Relaxed structures from a DFT study of S on Si's site at the triple Shockley stacking fault (5,3) on (0001) in SiC (P63mc); 4H polytype

They can include metastable forms, forms that only their symmetry keeps from distorting, and reference structures, such as a clean host or a free molecule. Many lattices were held, and may come from another functional. Learned potentials proposed many of the starting structures, and made any amorphous part.

A periodic cell with the fault and a point defect at one site (144 C, 1 S and 143 Si atoms), relaxed in r2SCAN:
288
Lattice="9.2277 -5.3276 0 0 10.6552 0 -1.538 -0.8879 30.1988" pbc="T T T"
Si 4.608 -2.66 0.024
Si 7.671 -2.668 0.046
Si 3.081 0.019 0.046
Si 6.152 0 0.02
Si 1.556 2.659 0.046
Si 4.619 2.667 0.024
Si 7.703 2.651 0.045
Si 0 5.322 0.024
Si 3.076 5.328 0.02
Si 6.146 5.346 0.045
Si 1.525 7.978 0.045
C 4.614 -2.662 1.912
C 7.69 -2.666 1.919
C 3.074 0.002 1.919
C 6.153 0.001 1.909
C 1.539 2.661 1.919
C 4.616 2.665 1.912
C 7.693 2.666 1.919
C 0.001 5.327 1.912
C 3.077 5.328 1.909
C 6.155 5.33 1.919
C 1.536 7.994 1.919
C 0.001 0.001 2.009
Si 6.154 -3.552 2.547
Si 1.501 -0.866 2.543
Si 4.611 -0.886 2.542
Si 7.692 -0.891 2.542
Si 0.001 1.733 2.543
Si 3.075 1.776 2.547
Si 6.155 1.78 2.542
Si 1.538 4.437 2.542
Si 4.618 4.441 2.542
Si 7.728 4.462 2.542
Si 0.001 7.106 2.546
Si 3.074 7.107 2.542
C 6.153 -3.552 4.427
C 1.552 -0.895 4.441
C 4.616 -0.889 4.425
C 7.691 -0.886 4.425
C 0.001 1.791 4.442
C 3.076 1.776 4.427
C 6.151 1.776 4.425
C 1.539 4.442 4.425
C 4.613 4.439 4.425
C 7.678 4.433 4.441
C 0.001 7.104 4.427
C 3.079 7.103 4.425
Si 7.695 -4.442 5.058
Si 3.078 -1.776 5.063
Si 6.154 -1.776 5.057
Si 1.534 0.885 5.058
Si 4.614 0.887 5.057
Si 7.69 0.89 5.057
Si 0.001 3.554 5.063
Si 3.075 3.552 5.057
Si 6.152 3.551 5.063
Si 1.539 6.217 5.057
Si 4.615 6.215 5.057
Si 0.001 8.885 5.058
C 6.154 -1.776 6.949
C 4.614 0.886 6.949
C 7.689 0.889 6.949
C 3.075 3.552 6.949
C 1.539 6.217 6.949
C 4.615 6.214 6.949
C 7.69 -4.44 6.952
C 3.081 -1.779 6.955
C 1.539 0.888 6.952
C 6.147 3.549 6.955
C 0 3.557 6.955
C 0 8.879 6.951
Si 6.153 -3.553 7.572
Si 1.54 -0.889 7.572
Si 4.616 -0.889 7.574
Si 7.69 -0.886 7.574
Si 0 1.777 7.572
Si 3.075 1.775 7.572
Si 6.15 1.775 7.574
Si 1.538 4.442 7.574
Si 4.613 4.438 7.574
Si 7.689 4.439 7.572
Si 0 7.105 7.572
Si 3.078 7.103 7.574
C 6.152 -3.552 9.459
C 1.539 -0.889 9.459
C 4.615 -0.888 9.46
C 7.689 -0.888 9.46
C 0 1.776 9.459
C 3.077 1.776 9.459
C 6.152 1.775 9.46
C 1.539 4.44 9.46
C 4.613 4.44 9.46
C 7.69 4.439 9.459
C 0 7.102 9.459
C 3.077 7.102 9.46
Si 4.614 -2.664 10.084
Si 7.69 -2.664 10.084
Si 0 0 10.083
Si 3.076 0 10.084
Si 6.152 0 10.085
Si 1.538 2.664 10.084
Si 4.614 2.664 10.085
Si 7.69 2.663 10.084
Si 0 5.327 10.084
Si 3.076 5.327 10.086
Si 6.152 5.327 10.084
Si 1.538 7.991 10.084
C 4.615 -2.664 11.971
C 7.691 -2.664 11.971
C 0.001 0 11.971
C 3.077 0 11.971
C 6.153 0 11.972
C 1.539 2.664 11.971
C 4.615 2.664 11.972
C 7.691 2.664 11.971
C 0.001 5.328 11.971
C 3.077 5.328 11.972
C 6.153 5.328 11.971
C 1.539 7.991 11.971
Si 7.691 -4.44 12.595
Si 3.077 -1.776 12.595
Si 6.153 -1.776 12.596
Si 1.539 0.888 12.595
Si 4.615 0.888 12.596
Si 7.691 0.888 12.595
Si 0.001 3.552 12.595
Si 3.077 3.552 12.596
Si 6.153 3.552 12.595
Si 1.539 6.216 12.596
Si 4.615 6.216 12.596
Si 0.001 8.88 12.595
C 7.691 -4.439 14.483
C 3.078 -1.775 14.483
C 6.153 -1.775 14.483
C 1.539 0.889 14.482
C 4.615 0.889 14.483
C 7.691 0.889 14.483
C 0.002 3.552 14.483
C 3.077 3.553 14.483
C 6.153 3.552 14.483
C 1.54 6.216 14.483
C 4.615 6.216 14.483
C 0.001 8.88 14.483
Si 6.153 -3.551 15.106
Si 1.539 -0.887 15.106
Si 4.615 -0.887 15.106
Si 7.691 -0.887 15.106
Si 0.001 1.776 15.106
Si 3.077 1.777 15.106
Si 6.153 1.777 15.106
Si 1.539 4.44 15.106
Si 4.615 4.44 15.106
Si 7.691 4.44 15.106
Si 0.002 7.104 15.106
Si 3.077 7.104 15.106
C 6.153 -3.551 16.993
C 1.539 -0.887 16.993
C 4.615 -0.887 16.993
C 7.691 -0.887 16.993
C 0.001 1.777 16.993
C 3.077 1.777 16.993
C 6.153 1.777 16.993
C 1.539 4.441 16.993
C 4.615 4.441 16.993
C 7.691 4.441 16.993
C 0.001 7.105 16.993
C 3.077 7.105 16.993
Si 4.615 -2.663 17.621
Si 7.691 -2.663 17.621
Si 0.001 0.001 17.621
Si 3.077 0.001 17.621
Si 6.153 0.001 17.621
Si 1.539 2.665 17.621
Si 4.615 2.665 17.621
Si 7.691 2.665 17.621
Si 0.001 5.329 17.621
Si 3.077 5.329 17.621
Si 6.153 5.329 17.622
Si 1.539 7.993 17.621
C 4.614 -2.663 19.513
C 7.691 -2.663 19.513
C 0.001 0.001 19.514
C 3.077 0.001 19.513
C 6.153 0.001 19.513
C 1.539 2.665 19.513
C 4.615 2.665 19.513
C 7.691 2.665 19.514
C 0.001 5.328 19.513
C 3.077 5.329 19.513
C 6.152 5.329 19.514
C 1.538 7.993 19.513
Si 6.152 -3.551 20.135
Si 1.539 -0.887 20.135
Si 4.614 -0.887 20.135
Si 7.69 -0.888 20.135
Si 0.001 1.777 20.135
Si 3.077 1.777 20.135
Si 6.153 1.777 20.136
Si 1.539 4.441 20.135
Si 4.614 4.441 20.136
Si 7.69 4.441 20.135
Si 0.001 7.104 20.135
Si 3.076 7.105 20.135
C 6.15 -3.551 22.022
C 1.538 -0.887 22.022
C 4.613 -0.887 22.021
C 7.689 -0.889 22.021
C 0 1.776 22.022
C 3.077 1.777 22.022
C 6.152 1.776 22.022
C 1.537 4.44 22.021
C 4.613 4.441 22.022
C 7.689 4.44 22.022
C -0.001 7.103 22.022
C 3.074 7.105 22.022
Si 7.689 -4.439 22.645
Si 3.076 -1.774 22.647
Si 6.15 -1.775 22.647
Si 1.54 0.89 22.645
Si 4.614 0.887 22.647
Si 7.689 0.885 22.645
Si 0.001 3.552 22.646
Si 3.074 3.553 22.647
Si 6.151 3.552 22.645
Si 1.537 6.215 22.647
Si 4.611 6.218 22.645
Si 0 8.88 22.645
C 7.689 -4.437 24.531
C 3.077 -1.774 24.534
C 6.149 -1.775 24.534
C 1.542 0.891 24.531
C 4.614 0.886 24.534
C 7.689 0.883 24.531
C 0.001 3.553 24.534
C 3.073 3.554 24.534
C 6.149 3.551 24.532
C 1.537 6.214 24.534
C 4.609 6.219 24.531
C 0.001 8.879 24.531
Si 4.612 -2.662 25.167
Si 7.689 -2.657 25.158
Si 0.005 0.004 25.153
Si 3.076 0.001 25.167
Si 6.151 -0.001 25.167
Si 1.538 2.665 25.167
Si 4.608 2.661 25.158
Si 7.689 2.657 25.153
Si 0 5.327 25.167
Si 3.074 5.328 25.167
Si 6.145 5.332 25.153
Si 1.542 7.989 25.158
C 7.689 -2.656 27.046
C 0.013 0.008 27.041
C 7.689 2.649 27.041
C 4.607 2.661 27.046
C 6.138 5.336 27.041
C 1.544 7.988 27.046
C 4.611 -2.661 27.065
C 3.078 0.001 27.065
C 6.151 -0.002 27.065
C 1.539 2.666 27.065
C 0 5.326 27.065
C 3.073 5.329 27.065
Si 7.689 -4.442 27.633
Si 6.154 3.554 27.633
Si -0.003 8.881 27.633
Si 3.071 -1.774 27.686
Si 6.152 -1.78 27.686
Si 1.541 0.891 27.684
Si 4.616 0.892 27.686
Si 7.689 0.884 27.684
Si -0.002 3.548 27.686
Si 3.08 3.553 27.686
Si 1.534 6.219 27.686
Si 4.609 6.219 27.684
C 7.689 -4.412 29.533
C 6.127 3.538 29.533
C 0.024 8.866 29.533
C 3.061 -1.774 29.577
C 6.157 -1.789 29.578
C 1.537 0.888 29.579
C 4.622 0.9 29.577
C 7.689 0.889 29.579
C -0.006 3.539 29.578
C 3.09 3.554 29.577
S 7.689 4.44 29.61
C 1.529 6.227 29.577
C 4.614 6.216 29.579

A periodic cell with the fault and a point defect at one site (144 C, 1 S and 143 Si atoms), relaxed in r2SCAN:
288
Lattice="9.2277 -5.3276 0 0 10.6552 0 -1.538 -0.8879 30.1988" pbc="T T T"
Si 7.659 -2.682 0.016
Si 3.117 0.024 0.019
Si 6.156 -0.012 0.004
Si 9.223 -0.002 0.007
Si 1.578 2.688 0.019
Si 3.067 5.338 0.004
Si 1.507 7.974 0.016
Si 4.61 7.989 0.007
S 0.493 0.284 0.198
C 4.621 -2.661 1.902
C 7.699 -2.668 1.904
C 0.05 0.029 1.91
C 3.106 0.005 1.908
C 6.164 -0.001 1.9
C 1.556 2.687 1.908
C 4.623 2.67 1.894
C 7.694 2.659 1.884
C 0.006 5.332 1.902
C 3.081 5.34 1.9
C 6.15 5.334 1.884
C 1.539 8.002 1.904
Si 6.155 -3.558 2.522
Si 4.637 -0.888 2.53
Si 7.698 -0.882 2.525
Si 3.092 1.786 2.527
Si 6.161 1.779 2.515
Si 4.621 4.446 2.515
Si 7.676 4.432 2.467
Si 1.549 4.46 2.53
Si -0.004 7.11 2.521
Si 3.085 7.108 2.525
Si 1.597 -0.892 2.554
Si 0.025 1.829 2.554
C 6.16 -3.548 4.409
C 1.55 -0.882 4.421
C 4.626 -0.884 4.416
C 7.699 -0.885 4.412
C 0.011 1.783 4.421
C 3.087 1.782 4.413
C 6.161 1.78 4.405
C 1.547 4.449 4.416
C 4.622 4.446 4.405
C 7.711 4.452 4.377
C 0.007 7.109 4.409
C 3.083 7.11 4.412
Si 7.696 -4.437 5.036
Si 6.162 -1.773 5.045
Si 1.552 0.897 5.05
Si 4.626 0.894 5.044
Si 7.697 0.893 5.041
Si 3.087 3.559 5.043
Si 6.165 3.559 5.027
Si 1.545 6.223 5.045
Si 4.622 6.219 5.041
Si 0.005 8.883 5.036
Si 3.092 -1.774 5.05
Si 0.009 3.564 5.05
C 7.697 -4.437 6.93
C 3.083 -1.772 6.938
C 6.159 -1.773 6.937
C 1.546 0.892 6.937
C 4.621 0.892 6.935
C 7.696 0.891 6.934
C 0.007 3.556 6.939
C 3.083 3.556 6.935
C 6.162 3.558 6.924
C 1.544 6.221 6.937
C 4.619 6.219 6.934
C 0.005 8.884 6.93
Si 6.158 -3.55 7.559
Si 1.543 -0.885 7.561
Si 4.621 -0.884 7.562
Si 7.695 -0.884 7.562
Si 0.005 1.779 7.561
Si 3.084 1.781 7.562
Si 6.159 1.781 7.557
Si 1.545 4.444 7.562
Si 4.622 4.443 7.557
Si 7.696 4.443 7.558
Si 0.005 7.108 7.559
Si 3.082 7.106 7.562
C 6.156 -3.55 9.446
C 1.541 -0.886 9.446
C 4.618 -0.885 9.447
C 7.693 -0.885 9.447
C 0.003 1.778 9.446
C 3.08 1.778 9.447
C 6.156 1.78 9.444
C 1.542 4.442 9.447
C 4.619 4.441 9.444
C 7.693 4.442 9.445
C 0.003 7.106 9.446
C 3.08 7.105 9.447
Si 4.618 -2.662 10.075
Si 7.693 -2.661 10.075
Si 0.003 0.002 10.074
Si 3.079 0.002 10.075
Si 6.155 0.003 10.074
Si 1.541 2.666 10.075
Si 4.618 2.666 10.074
Si 7.693 2.666 10.074
Si 0.003 5.33 10.075
Si 3.08 5.329 10.074
Si 6.155 5.33 10.074
Si 1.541 7.993 10.075
C 4.615 -2.663 11.961
C 7.69 -2.663 11.961
C 0 0.001 11.961
C 3.076 0 11.961
C 6.153 0.001 11.961
C 1.538 2.664 11.961
C 4.615 2.664 11.961
C 7.69 2.665 11.961
C 0.001 5.328 11.961
C 3.077 5.328 11.961
C 6.153 5.328 11.961
C 1.539 7.992 11.961
Si 7.69 -4.439 12.589
Si 3.076 -1.776 12.589
Si 6.152 -1.775 12.589
Si 1.538 0.888 12.589
Si 4.614 0.888 12.589
Si 7.69 0.889 12.589
Si 0 3.552 12.589
Si 3.076 3.552 12.589
Si 6.152 3.552 12.589
Si 1.539 6.216 12.589
Si 4.614 6.216 12.589
Si 0 8.88 12.589
C 7.687 -4.441 14.476
C 3.073 -1.777 14.476
C 6.149 -1.777 14.476
C 1.535 0.887 14.476
C 4.611 0.887 14.476
C 7.688 0.887 14.476
C -0.002 3.55 14.476
C 3.074 3.55 14.476
C 6.149 3.551 14.476
C 1.536 6.214 14.476
C 4.612 6.214 14.476
C -0.003 8.878 14.476
Si 6.149 -3.553 15.103
Si 1.535 -0.89 15.103
Si 4.611 -0.889 15.103
Si 7.687 -0.889 15.103
Si -0.003 1.774 15.103
Si 3.073 1.774 15.103
Si 6.149 1.774 15.103
Si 1.535 4.438 15.103
Si 4.611 4.438 15.103
Si 7.687 4.438 15.103
Si -0.003 7.102 15.103
Si 3.073 7.102 15.103
C 6.146 -3.555 16.989
C 1.532 -0.891 16.989
C 4.608 -0.891 16.989
C 7.684 -0.891 16.989
C -0.006 1.773 16.989
C 3.07 1.772 16.989
C 6.146 1.773 16.989
C 1.532 4.436 16.989
C 4.608 4.436 16.989
C 7.684 4.436 16.989
C -0.006 7.1 16.989
C 3.07 7.1 16.989
Si 4.607 -2.668 17.621
Si 7.683 -2.667 17.621
Si -0.007 -0.004 17.621
Si 3.069 -0.004 17.621
Si 6.145 -0.004 17.621
Si 1.531 2.66 17.621
Si 4.607 2.66 17.621
Si 7.683 2.66 17.621
Si -0.007 5.324 17.621
Si 3.069 5.324 17.621
Si 6.145 5.324 17.621
Si 1.531 7.988 17.621
C 4.604 -2.67 19.512
C 7.68 -2.669 19.513
C -0.01 -0.005 19.513
C 3.066 -0.006 19.513
C 6.142 -0.006 19.512
C 1.528 2.659 19.513
C 4.604 2.658 19.512
C 7.68 2.658 19.513
C -0.011 5.323 19.512
C 3.065 5.322 19.512
C 6.142 5.322 19.512
C 1.528 7.986 19.513
Si 6.142 -3.558 20.139
Si 1.527 -0.894 20.139
Si 4.603 -0.895 20.138
Si 7.679 -0.894 20.139
Si -0.011 1.77 20.139
Si 3.065 1.77 20.138
Si 6.141 1.77 20.138
Si 1.527 4.435 20.138
Si 4.603 4.434 20.138
Si 7.679 4.434 20.138
Si -0.011 7.098 20.139
Si 3.065 7.097 20.138
C 6.138 -3.56 22.025
C 1.524 -0.896 22.025
C 4.6 -0.898 22.024
C 7.675 -0.895 22.025
C -0.014 1.768 22.025
C 3.062 1.768 22.024
C 6.138 1.767 22.022
C 1.522 4.433 22.024
C 4.599 4.432 22.022
C 7.676 4.432 22.024
C -0.014 7.096 22.025
C 3.062 7.095 22.025
Si 4.6 0.878 22.65
Si 7.675 -4.448 22.652
Si 3.061 -1.785 22.653
Si 6.138 -1.784 22.653
Si 1.524 0.88 22.652
Si 7.675 0.881 22.652
Si -0.015 3.544 22.653
Si 3.06 3.545 22.65
Si 6.136 3.543 22.65
Si 1.524 6.209 22.653
Si 4.6 6.207 22.652
Si -0.015 8.872 22.652
C 7.673 -4.451 24.54
C 3.059 -1.787 24.54
C 6.138 -1.786 24.541
C 1.523 0.879 24.539
C 4.599 0.875 24.532
C 7.674 0.879 24.538
C -0.018 3.543 24.54
C 3.057 3.546 24.532
C 6.132 3.54 24.533
C 1.522 6.209 24.541
C 4.598 6.206 24.538
C -0.018 8.871 24.54
Si 4.599 -2.674 25.172
Si 7.675 -2.676 25.173
Si -0.016 -0.009 25.167
Si 3.062 -0.01 25.169
Si 6.136 -0.009 25.171
Si 1.522 2.657 25.169
Si 4.592 2.651 25.166
Si 7.666 2.655 25.172
Si -0.017 5.32 25.172
Si 3.06 5.319 25.171
Si 6.132 5.312 25.172
Si 1.52 7.985 25.173
C 4.587 2.648 27.04
C 4.599 -2.673 27.063
C 7.677 -2.681 27.076
C -0.014 -0.008 27.066
C 3.062 -0.012 27.059
C 6.139 -0.011 27.065
C 1.521 2.658 27.059
C 7.664 2.656 27.062
C -0.015 5.32 27.063
C 3.06 5.323 27.065
C 6.131 5.309 27.062
C 1.517 7.989 27.076
Si 7.665 -4.468 27.663
Si 3.066 -1.781 27.692
Si 6.138 -1.787 27.689
Si 1.534 0.886 27.684
Si 4.599 0.882 27.688
Si 7.674 0.883 27.69
Si -0.01 3.546 27.692
Si 3.063 3.542 27.688
Si 6.118 3.532 27.729
Si 1.521 6.21 27.689
Si 4.602 6.205 27.69
Si -0.037 8.873 27.662
C 6.043 3.489 29.537
C 7.714 -4.4 29.572
C 3.087 -1.785 29.577
C 6.159 -1.798 29.577
C 1.553 0.897 29.565
C 4.605 0.856 29.573
C 7.674 0.883 29.575
C -0.003 3.567 29.577
C 3.044 3.561 29.573
C 1.522 6.234 29.577
C 4.601 6.204 29.575
C 0.047 8.881 29.572
Si 3.088 1.783 30.192
Si 6.131 1.803 30.176
Si 4.627 4.408 30.176

A periodic cell with the fault and a point defect at one site (144 C, 1 S and 143 Si atoms), relaxed in r2SCAN:
288
Lattice="9.2277 -5.3276 0 0 10.6552 0 -1.538 -0.8879 30.1988" pbc="T T T"
Si 4.614 -2.661 0.007
Si 3.076 0.034 0.016
Si 6.14 0 0.003
Si 7.691 2.615 0.019
Si 4.614 2.667 0.007
Si 3.089 5.328 0.003
Si 6.153 5.362 0.015
Si 1.538 7.943 0.019
S 0 10.085 0.196
C 4.615 -2.672 1.902
C 7.684 -2.666 1.884
C 0 -0.059 1.909
C 3.068 -0.006 1.904
C 6.144 -0.011 1.9
C 7.679 2.636 1.907
C 1.545 2.662 1.884
C 4.613 2.656 1.902
C 0 5.316 1.894
C 3.084 5.317 1.9
C 6.161 5.321 1.904
C 1.549 7.963 1.907
Si 6.159 -3.552 2.522
Si 4.615 -0.899 2.525
Si 7.688 -0.898 2.515
Si 0 1.791 2.467
Si 3.069 1.776 2.522
Si 6.14 1.756 2.531
Si 1.541 4.43 2.515
Si 4.614 4.429 2.525
Si 0 7.084 2.526
Si 3.088 7.084 2.531
Si 1.572 -0.937 2.553
Si 7.656 4.391 2.553
C 6.153 -3.56 4.409
C 1.539 -0.902 4.421
C 4.612 -0.898 4.412
C 7.689 -0.898 4.405
C 0 1.751 4.377
C 3.075 1.767 4.409
C 6.149 1.763 4.416
C 1.539 4.429 4.405
C 4.616 4.43 4.412
C 7.689 4.426 4.421
C 0 7.091 4.412
C 3.079 7.091 4.416
Si 7.69 -4.447 5.036
Si 6.153 -1.785 5.041
Si 1.537 0.881 5.036
Si 4.611 0.878 5.045
Si 7.689 0.875 5.043
Si 0 3.536 5.027
Si 3.075 3.543 5.041
Si 1.539 6.202 5.043
Si 4.617 6.205 5.045
Si 0 8.862 5.049
Si 3.082 -1.791 5.05
Si 6.146 3.537 5.05
C 7.691 -4.448 6.93
C 3.076 -1.785 6.938
C 6.151 -1.784 6.934
C 1.536 0.88 6.93
C 4.612 0.879 6.936
C 7.69 0.879 6.935
C 0 3.539 6.924
C 3.076 3.544 6.934
C 6.151 3.543 6.938
C 1.538 6.206 6.935
C 4.615 6.207 6.936
C 0 8.87 6.937
Si 6.153 -3.559 7.559
Si 1.538 -0.895 7.56
Si 4.614 -0.896 7.562
Si 7.691 -0.897 7.557
Si 0 1.768 7.558
Si 3.074 1.768 7.559
Si 6.151 1.766 7.562
Si 1.537 4.43 7.557
Si 4.613 4.432 7.562
Si 7.69 4.433 7.56
Si 0 7.094 7.562
Si 3.076 7.094 7.562
C 6.152 -3.557 9.446
C 1.537 -0.892 9.446
C 4.614 -0.893 9.448
C 7.691 -0.894 9.444
C 0 1.771 9.445
C 3.075 1.771 9.446
C 6.152 1.77 9.447
C 1.536 4.434 9.444
C 4.613 4.434 9.447
C 7.69 4.436 9.446
C 0 7.098 9.447
C 3.076 7.098 9.447
Si 4.614 -2.669 10.074
Si 7.69 -2.668 10.074
Si 0 -0.004 10.074
Si 3.076 -0.005 10.075
Si 6.153 -0.005 10.074
Si 1.537 2.659 10.074
Si 4.613 2.659 10.074
Si 7.69 2.66 10.074
Si 0 5.323 10.074
Si 3.075 5.322 10.074
Si 6.151 5.323 10.074
Si 1.538 7.987 10.074
C 4.614 -2.666 11.961
C 7.69 -2.665 11.961
C 0 -0.001 11.961
C 3.076 -0.002 11.961
C 6.153 -0.002 11.961
C 1.538 2.662 11.961
C 4.614 2.661 11.961
C 7.69 2.662 11.961
C 0 5.326 11.961
C 3.076 5.325 11.961
C 6.152 5.326 11.961
C 1.538 7.99 11.961
Si 7.69 -4.441 12.589
Si 3.076 -1.778 12.589
Si 6.152 -1.778 12.589
Si 1.538 0.887 12.589
Si 4.614 0.886 12.589
Si 7.69 0.887 12.589
Si 0 3.551 12.589
Si 3.076 3.55 12.589
Si 6.152 3.55 12.589
Si 1.538 6.214 12.589
Si 4.614 6.214 12.589
Si 0 8.878 12.589
C 7.69 -4.438 14.476
C 3.077 -1.775 14.476
C 6.153 -1.775 14.476
C 1.539 0.889 14.476
C 4.615 0.889 14.475
C 7.691 0.889 14.476
C 0.001 3.553 14.476
C 3.076 3.553 14.476
C 6.152 3.553 14.475
C 1.539 6.217 14.476
C 4.614 6.217 14.476
C 0.001 8.881 14.475
Si 6.152 -3.55 15.103
Si 1.539 -0.886 15.103
Si 4.615 -0.886 15.103
Si 7.69 -0.886 15.103
Si 0.001 1.778 15.103
Si 3.077 1.778 15.103
Si 6.152 1.778 15.103
Si 1.539 4.442 15.103
Si 4.615 4.441 15.103
Si 7.69 4.441 15.103
Si 0.001 7.105 15.103
Si 3.076 7.105 15.103
C 6.153 -3.547 16.989
C 1.539 -0.883 16.989
C 4.615 -0.883 16.989
C 7.691 -0.883 16.989
C 0.001 1.781 16.989
C 3.077 1.781 16.989
C 6.153 1.78 16.989
C 1.539 4.444 16.989
C 4.615 4.444 16.989
C 7.691 4.444 16.989
C 0.001 7.108 16.989
C 3.077 7.108 16.989
Si 4.615 -2.659 17.621
Si 7.691 -2.659 17.621
Si 0.001 0.005 17.621
Si 3.077 0.005 17.621
Si 6.153 0.005 17.621
Si 1.539 2.669 17.621
Si 4.615 2.669 17.621
Si 7.691 2.669 17.621
Si 0.001 5.333 17.621
Si 3.077 5.333 17.621
Si 6.153 5.332 17.621
Si 1.539 7.996 17.621
C 4.615 -2.656 19.512
C 7.691 -2.656 19.512
C 0.001 0.008 19.512
C 3.076 0.008 19.512
C 6.153 0.008 19.513
C 1.539 2.672 19.512
C 4.615 2.671 19.513
C 7.691 2.671 19.513
C 0.001 5.336 19.513
C 3.078 5.335 19.512
C 6.153 5.335 19.512
C 1.539 7.999 19.513
Si 6.153 -3.543 20.138
Si 1.539 -0.88 20.139
Si 4.614 -0.879 20.138
Si 7.691 -0.88 20.138
Si 0.001 1.784 20.138
Si 3.077 1.784 20.138
Si 6.153 1.784 20.139
Si 1.54 4.448 20.138
Si 4.615 4.448 20.139
Si 7.691 4.448 20.138
Si 0.001 7.112 20.139
Si 3.077 7.112 20.138
C 6.152 -3.541 22.022
C 1.538 -0.878 22.025
C 4.612 -0.877 22.024
C 7.69 -0.878 22.024
C 0.001 1.786 22.023
C 3.076 1.786 22.025
C 6.152 1.786 22.025
C 4.615 4.45 22.025
C 7.69 4.45 22.024
C 1.54 4.451 22.024
C 0.001 7.114 22.025
C 3.077 7.114 22.024
Si 6.15 -1.765 22.65
Si 0.002 3.563 22.65
Si 7.69 -4.428 22.65
Si 3.075 -1.766 22.653
Si 1.538 0.899 22.652
Si 4.613 0.899 22.652
Si 7.69 0.898 22.652
Si 3.077 3.562 22.653
Si 6.153 3.563 22.652
Si 1.539 6.227 22.652
Si 4.615 6.226 22.652
Si 0 8.89 22.652
C 7.69 -4.423 24.533
C 3.074 -1.764 24.541
C 6.149 -1.762 24.532
C 1.538 0.901 24.538
C 4.613 0.902 24.539
C 7.69 0.9 24.538
C 0.004 3.566 24.532
C 3.079 3.564 24.541
C 6.154 3.566 24.54
C 1.54 6.23 24.539
C 4.615 6.229 24.538
C -0.001 8.894 24.54
Si 4.614 -2.651 25.171
Si 7.69 -2.644 25.166
Si -0.003 0.019 25.171
Si 3.075 0.013 25.171
Si 6.151 0.011 25.168
Si 1.539 2.677 25.171
Si 4.617 2.677 25.172
Si 7.69 2.676 25.166
Si 0.003 5.339 25.168
Si 3.078 5.341 25.171
Si 6.156 5.347 25.171
Si 1.536 8.005 25.173
C 7.69 -2.637 27.04
C 4.611 -2.651 27.065
C -0.006 0.023 27.061
C 3.075 0.013 27.063
C 6.149 0.014 27.058
C 1.542 2.676 27.064
C 4.622 2.678 27.075
C 7.69 2.675 27.066
C 0.004 5.342 27.058
C 3.078 5.34 27.063
C 6.158 5.35 27.061
C 1.53 8.006 27.075
Si 7.69 -4.405 27.729
Si 3.073 -1.763 27.689
Si 6.155 -1.764 27.687
Si 1.535 0.9 27.689
Si 4.615 0.895 27.692
Si 7.69 0.888 27.683
Si -0.002 3.564 27.687
Si 3.079 3.565 27.689
Si 6.164 3.584 27.661
Si 1.538 6.223 27.692
Si 4.618 6.228 27.689
Si -0.012 8.911 27.662
C 7.691 -4.317 29.537
C 3.053 -1.773 29.577
C 6.129 -1.754 29.572
C 1.535 0.903 29.575
C 4.601 0.881 29.577
C 7.69 0.869 29.565
C 6.129 3.509 29.571
C 0.024 3.573 29.572
C 3.1 3.555 29.577
C 1.552 6.208 29.577
C 4.618 6.231 29.575
C 0.023 8.836 29.571
Si 6.186 -3.549 30.176
Si -0.033 1.779 30.176
Si -1.537 4.424 30.192
